Relaxed structures from a DFT study of the Rh vacancy on Si-terminated MnP-type RhSi(011)

They can include metastable forms and reference structures, such as a clean host or a free molecule. Learned potentials proposed many of the starting structures, and made any amorphous part.

A slab (Rh55Si56), relaxed in r2SCAN with the first 48 atoms held:
111
Lattice="11.0889 -7.0875 0 11.0889 7.0875 0 0 0 24" pbc="T T F"
Rh 5.533 -3.215 6.5
Rh 11.077 -3.215 6.5
Rh 16.622 -3.215 6.5
Rh 2.784 0.329 6.5
Rh 8.328 0.329 6.5
Rh 13.873 0.329 6.5
Rh 19.417 0.329 6.5
Rh 11.077 3.872 6.5
Si 12.842 -4.704 7.221
Si 6.564 -1.16 7.221
Si 12.108 -1.16 7.221
Si 17.652 -1.16 7.221
Si 7.298 2.383 7.221
Si 12.842 2.383 7.221
Si 18.387 2.383 7.221
Si 12.108 5.927 7.221
Si 9.336 -3.378 8.295
Si 14.88 -3.378 8.295
Si 4.526 0.166 8.295
Si 10.07 0.166 8.295
Si 15.614 0.166 8.295
Si 21.159 0.166 8.295
Si 9.336 3.71 8.295
Si 14.88 3.71 8.295
Rh 11.1 -4.867 9.017
Rh 2.761 -1.323 9.017
Rh 8.305 -1.323 9.017
Rh 13.85 -1.323 9.017
Rh 19.394 -1.323 9.017
Rh 5.556 2.221 9.017
Rh 11.1 2.221 9.017
Rh 16.645 2.221 9.017
Rh 5.533 -1.868 9.281
Rh 11.077 -1.868 9.281
Rh 16.622 -1.868 9.281
Rh 2.784 1.676 9.281
Rh 8.328 1.676 9.281
Rh 13.873 1.676 9.281
Rh 19.417 1.676 9.281
Rh 11.077 5.219 9.281
Si 7.298 -3.357 10.002
Si 12.842 -3.357 10.002
Si 1.019 0.186 10.002
Si 6.564 0.186 10.002
Si 12.108 0.186 10.002
Si 17.652 0.186 10.002
Si 7.298 3.73 10.002
Si 12.842 3.73 10.002
Si 10.061 -5.539 11.096
Si 3.789 -1.974 11.119
Si 9.332 -1.967 11.112
Si 14.886 -1.984 11.106
Si 4.526 1.55 11.11
Si 10.059 1.571 11.12
Si 15.605 1.564 11.112
Si 9.341 5.12 11.114
Rh 5.558 -3.474 11.84
Rh 11.096 -3.455 11.765
Rh 16.641 -3.479 11.835
Rh 2.761 0.059 11.836
Rh 13.837 0.063 11.821
Rh 19.388 0.069 11.845
Rh 11.099 3.624 11.833
Rh 8.313 0.059 11.858
Rh 13.874 -4.036 12.017
Rh 5.537 -0.471 12.041
Rh 16.608 -0.47 12.037
Rh 8.332 3.078 12.026
Rh 13.871 3.078 12.02
Rh 8.325 -4.023 12.055
Rh 11.068 -0.49 12.071
Rh 11.076 6.653 12.062
Si 12.816 -1.979 12.738
Si 12.1 -5.454 12.835
Si 7.304 -1.966 12.805
Si 18.386 -1.96 12.794
Si 6.579 1.58 12.774
Si 12.113 1.597 12.764
Si 17.633 1.582 12.778
Si 12.844 5.138 12.827
Si 10.078 -3.962 13.79
Si 15.526 -4.072 13.939
Si 9.466 -0.605 14.022
Si 3.84 -0.493 13.986
Si 14.892 -0.547 13.976
Si 20.492 -0.459 13.983
Si 10.011 3.082 13.964
Si 15.515 3.059 13.965
Rh 16.696 -2.006 14.544
Rh 2.691 1.492 14.47
Rh 8.269 1.541 14.533
Rh 13.762 1.559 14.542
Rh 5.656 -1.984 14.568
Rh 11.175 5.148 14.61
Rh 13.761 -2.515 14.724
Rh 19.328 1.56 14.684
Rh 5.555 0.995 14.793
Rh 11.06 0.978 14.758
Rh 16.602 0.985 14.785
Rh 8.334 4.558 14.828
Rh 10.976 -5.973 14.852
Rh 8.409 -2.631 14.901
Rh 13.881 4.594 14.863
Si 12.742 -0.531 15.222
Si 6.478 -4.034 15.32
Si 7.338 -0.498 15.275
Si 18.361 -0.498 15.329
Si 6.58 3.043 15.256
Si 12.117 3.074 15.281
Si 1.712 -0.397 15.395
Si 9.798 -4.323 16.118
